Relaxed surfaces of Sr2Pb (P63/mmc)

Miller indices refer to the conventional cell with roughly a = 5.8 Å, c = 7.5 Å. A slab's termination, or an adsorbate's site, needn't be the most stable one. Unless it was free, the lattice is the bulk crystal's, which may come from another functional.

A (0001) slab (8 Pb and 16 Sr atoms), relaxed in r2SCAN with the first 10 atoms held:
24
Lattice="5.7429 0 0 0 9.9471 0 0 0 31.0212" pbc="T T F"
Pb 2.871 1.658 13.558
Sr 0 3.316 13.558
Pb 0 6.631 13.558
Sr 2.871 8.289 13.558
Sr 0 0 15.511
Sr 2.871 4.974 15.511
Sr 2.871 1.658 17.463
Pb 0 3.316 17.463
Sr 0 6.631 17.463
Pb 2.871 8.289 17.463
Sr 0 0.53 7.787
Sr 0 6.421 8.811
Pb 2.871 8.477 9.277
Pb 0 3.294 9.838
Sr 2.871 1.802 10.195
Sr 2.871 5.277 11.295
Sr 0 9.603 11.492
Sr 2.871 5.318 19.53
Sr 0 9.643 19.726
Sr 0 3.171 20.827
Pb 2.871 1.679 21.183
Pb 0 6.444 21.744
Sr 2.871 8.499 22.21
Sr 2.871 4.443 23.235

A (0001) slab (4 Pb and 8 Sr atoms), relaxed in r2SCAN with the first 6 atoms held:
12
Lattice="5.7429 0 0 -2.8715 4.9735 0 0 0 29.0686" pbc="T T F"
Sr 2.871 1.658 11.605
Pb 0 3.316 11.605
Sr 0 0 13.558
Pb 2.871 1.658 15.511
Sr 0 3.316 15.511
Sr 0 0 17.463
Sr 0 3.316 7.341
Pb 2.871 1.658 8.115
Sr 0 0 9.457
Sr 2.871 1.658 19.163
Pb 0 3.316 19.75
Sr 0 0 21.504

A (10-11) slab (16 Pb and 32 Sr atoms), relaxed in r2SCAN with the first 22 atoms held:
48
Lattice="9.6947 0 0 -3.402 10.9705 0 0 0 32.1809" pbc="T T F"
Sr 3.019 3.942 12.245
Sr 1.318 9.428 12.245
Pb 3.019 0.936 13.643
Pb 1.318 6.421 13.643
Sr -0.256 2.927 13.993
Sr -1.957 8.412 13.993
Pb 6.165 4.918 14.342
Pb 4.464 10.403 14.342
Sr 6.165 1.912 15.741
Sr 4.464 7.397 15.741
Sr 2.891 3.903 16.09
Sr 1.19 9.388 16.09
Sr 1.318 0.409 16.44
Sr -0.383 5.894 16.44
Pb -0.383 2.887 17.838
Pb -2.084 8.373 17.838
Sr 6.037 4.878 18.188
Sr 4.336 10.364 18.188
Pb 4.464 1.384 18.538
Pb 2.763 6.87 18.538
Sr 2.763 3.863 19.936
Sr 1.062 9.348 19.936
Sr 9.622 0.016 8.162
Sr 6.994 2.69 8.258
Sr 5.469 7.329 8.28
Pb 4.682 4.493 9.545
Sr 1.375 6.351 9.469
Pb 3.277 10.087 9.452
Sr 3.343 1.044 9.625
Pb -1.594 8.63 10.019
Pb 0.13 2.96 10.093
Sr 7.843 5.474 11.35
Sr 0.123 0.02 11.71
Sr 6.325 1.865 11.94
Sr 4.48 7.5 11.914
Sr 1.157 0.455 20.241
Sr -0.4 5.791 20.267
Sr 7.359 2.3 20.471
Sr 5.933 7.817 20.831
Pb 3.95 10.331 22.088
Pb 5.674 4.661 22.162
Sr 4.139 1.277 22.556
Pb -0.602 8.798 22.636
Pb 0.803 3.204 22.729
Sr 2.705 6.94 22.711
Sr -1.389 5.962 23.901
Sr -2.914 10.601 23.923
Sr 7.555 2.305 24.019

A (10-12) slab (10 Pb and 20 Sr atoms), relaxed in r2SCAN with the first 6 atoms held:
30
Lattice="5.7429 0 0 0 12.6471 0 0 0 28.7101" pbc="T T F"
Pb 2.871 4.726 13.843
Sr 0 11.049 13.843
Sr 2.871 0.912 14.355
Sr 0 7.236 14.355
Sr 0 3.422 14.867
Pb 2.871 9.745 14.867
Sr 0 2.29 7.522
Sr 2.871 9.195 7.935
Pb 2.871 12.599 7.86
Sr 0 6.39 8.035
Pb 2.871 4.909 8.604
Sr 0 11.662 9.134
Sr 2.871 2.078 10.471
Pb 0 8.672 10.618
Sr 0 4.464 11.293
Sr 2.871 10.915 11.433
Sr 2.871 7.082 11.454
Pb 0 1.051 11.952
Pb 0 0.773 16.758
Sr 2.871 3.556 17.277
Sr 2.871 7.389 17.256
Sr 0 10.007 17.417
Pb 0 5.799 18.092
Sr 2.871 12.393 18.239
Sr 0 2.809 19.576
Pb 2.871 9.562 20.106
Sr 0 8.081 20.675
Sr 2.871 5.276 20.775
Pb 2.871 1.872 20.851
Sr 0 12.181 21.188

A (11-24) slab (14 Pb and 28 Sr atoms), relaxed in r2SCAN with the first 18 atoms held:
42
Lattice="9.9471 0 0 0 13.89 0 0 0 25.0881" pbc="T T F"
Pb 1.658 0.92 10.929
Sr 8.289 0.92 10.929
Sr 0 4.392 10.929
Sr 1.658 7.865 10.929
Pb 8.289 7.865 10.929
Sr 0 11.337 10.929
Sr 4.974 2.018 12.544
Pb 3.316 5.49 12.544
Sr 6.631 5.49 12.544
Sr 4.974 8.963 12.544
Sr 3.316 12.435 12.544
Pb 6.631 12.435 12.544
Sr 1.658 3.116 14.159
Pb 8.289 3.116 14.159
Sr 0 6.588 14.159
Pb 1.658 10.061 14.159
Sr 8.289 10.061 14.159
Sr 0 13.533 14.159
Sr 9.212 2.167 7.498
Sr 0.735 9.112 7.498
Pb 1.388 5.679 7.88
Pb 8.559 12.624 7.88
Sr 8.147 6.028 8.114
Sr 1.801 12.973 8.114
Sr 4.456 6.762 9.013
Sr 5.491 13.706 9.013
Sr 3.247 3.336 9.33
Sr 6.7 10.281 9.33
Pb 6.587 3.364 9.41
Pb 3.36 10.309 9.41
Pb 3.36 0.671 15.678
Pb 6.587 7.616 15.678
Sr 6.7 0.7 15.758
Sr 3.247 7.645 15.758
Sr 4.456 4.219 16.076
Sr 5.491 11.164 16.076
Sr 8.147 4.952 16.974
Sr 1.801 11.897 16.974
Pb 1.388 5.301 17.208
Pb 8.559 12.246 17.208
Sr 0.735 1.869 17.59
Sr 9.212 8.814 17.59

A (11-22) slab (10 Pb and 20 Sr atoms), relaxed in r2SCAN with the first 8 atoms held:
30
Lattice="9.6947 0 0 0 9.9471 0 0 0 26.9671" pbc="T T F"
Sr 6.293 0 12.327
Sr 1.445 4.974 12.327
Sr 3.019 1.658 13.484
Sr 7.866 3.316 13.484
Pb 7.866 6.631 13.484
Pb 3.019 8.289 13.484
Sr 9.439 0 14.64
Sr 4.592 4.974 14.64
Sr 9.265 8.314 7.402
Sr 2.346 3.501 8.944
Sr 7.17 1.675 9.068
Pb 1.599 6.609 9.201
Pb 6.57 8.444 9.18
Sr 3.3 9.654 9.759
Sr 8.074 5.399 10.023
Sr 4.665 6.471 11.037
Pb 0.181 1.925 11.075
Pb 4.96 3.129 11.142
Sr 0.02 8.527 11.339
Sr 6.017 8.527 15.629
Pb 1.077 3.129 15.826
Pb 5.856 1.925 15.892
Sr 1.372 6.471 15.93
Sr 7.658 5.399 16.944
Sr 2.737 9.654 17.208
Pb 4.438 6.609 17.766
Pb 9.162 8.444 17.788
Sr 8.562 1.675 17.899
Sr 3.691 3.501 18.024
Sr 6.467 8.314 19.565

A (11-23) slab (24 Pb and 48 Sr atoms), relaxed in r2SCAN with the first 26 atoms held:
72
Lattice="12.6471 0 0 4.8237 18.2913 0 0 0 26.9726" pbc="T T F"
Sr 7.236 8.504 11.558
Sr 15.971 17.65 11.558
Sr 4.726 5.627 12.04
Pb 3.422 8.676 12.04
Sr 13.461 14.773 12.04
Pb 12.157 17.822 12.04
Sr 13.559 5.799 12.522
Sr 9.647 14.945 12.522
Pb 11.049 2.923 13.004
Sr 9.745 5.971 13.004
Pb 7.138 12.068 13.004
Sr 5.834 15.117 13.004
Sr 7.236 3.095 13.486
Sr 3.324 12.24 13.486
Sr 4.726 0.218 13.968
Pb 3.422 3.267 13.968
Sr 13.461 9.364 13.968
Pb 12.157 12.412 13.968
Sr 0.912 0.39 14.451
Sr 9.647 9.536 14.451
Sr 9.745 0.562 14.933
Pb 7.138 6.659 14.933
Sr 5.834 9.708 14.933
Pb 15.873 15.805 14.933
Sr 3.324 6.831 15.415
Sr 12.059 15.977 15.415
Sr 9.252 12.163 7.208
Sr 1.614 1.893 7.47
Pb 7.285 9.773 8.242
Pb 11.412 0.676 8.436
Sr 5.349 6.832 8.433
Sr 14.061 15.951 8.43
Sr 9.468 7.493 8.603
Sr 5.639 16.191 8.864
Pb 2.353 4.632 9.248
Pb 11.287 13.849 9.198
Sr 14.063 7.743 9.442
Sr 10.067 16.859 9.367
Sr 11.351 4.157 9.532
Sr 8.662 1.775 10.017
Pb 7.582 4.972 10.229
Sr 5.208 11.405 10.154
Sr 4.741 2.347 10.424
Sr 13.464 11.505 10.417
Pb 16.127 14.16 10.363
Sr 9.658 11.376 10.92
Pb 11.331 8.393 11.224
Pb 7.438 17.573 11.302
Sr 1.205 2.22 11.361
Sr 9.354 13.115 15.611
Pb 11.875 6.942 15.748
Pb 7.945 16.053 15.67
Sr 13.548 3.959 16.052
Sr 5.818 12.988 16.549
Pb 7.08 1.175 16.61
Sr 9.742 3.83 16.555
Pb 2.977 10.363 16.744
Sr 5.352 3.93 16.818
Sr 14.545 13.56 16.955
Sr 11.856 11.178 17.441
Sr 9.144 7.592 17.53
Sr 5.316 16.768 17.606
Pb 8.206 10.703 17.724
Pb 11.919 1.487 17.774
Sr 9.744 17.436 18.109
Sr 13.738 7.842 18.37
Sr 5.21 8.503 18.539
Pb 11.795 14.659 18.537
Sr 13.969 17.676 18.543
Pb 3.274 5.562 18.731
Sr 8.946 13.442 19.502
Sr 1.308 3.172 19.765
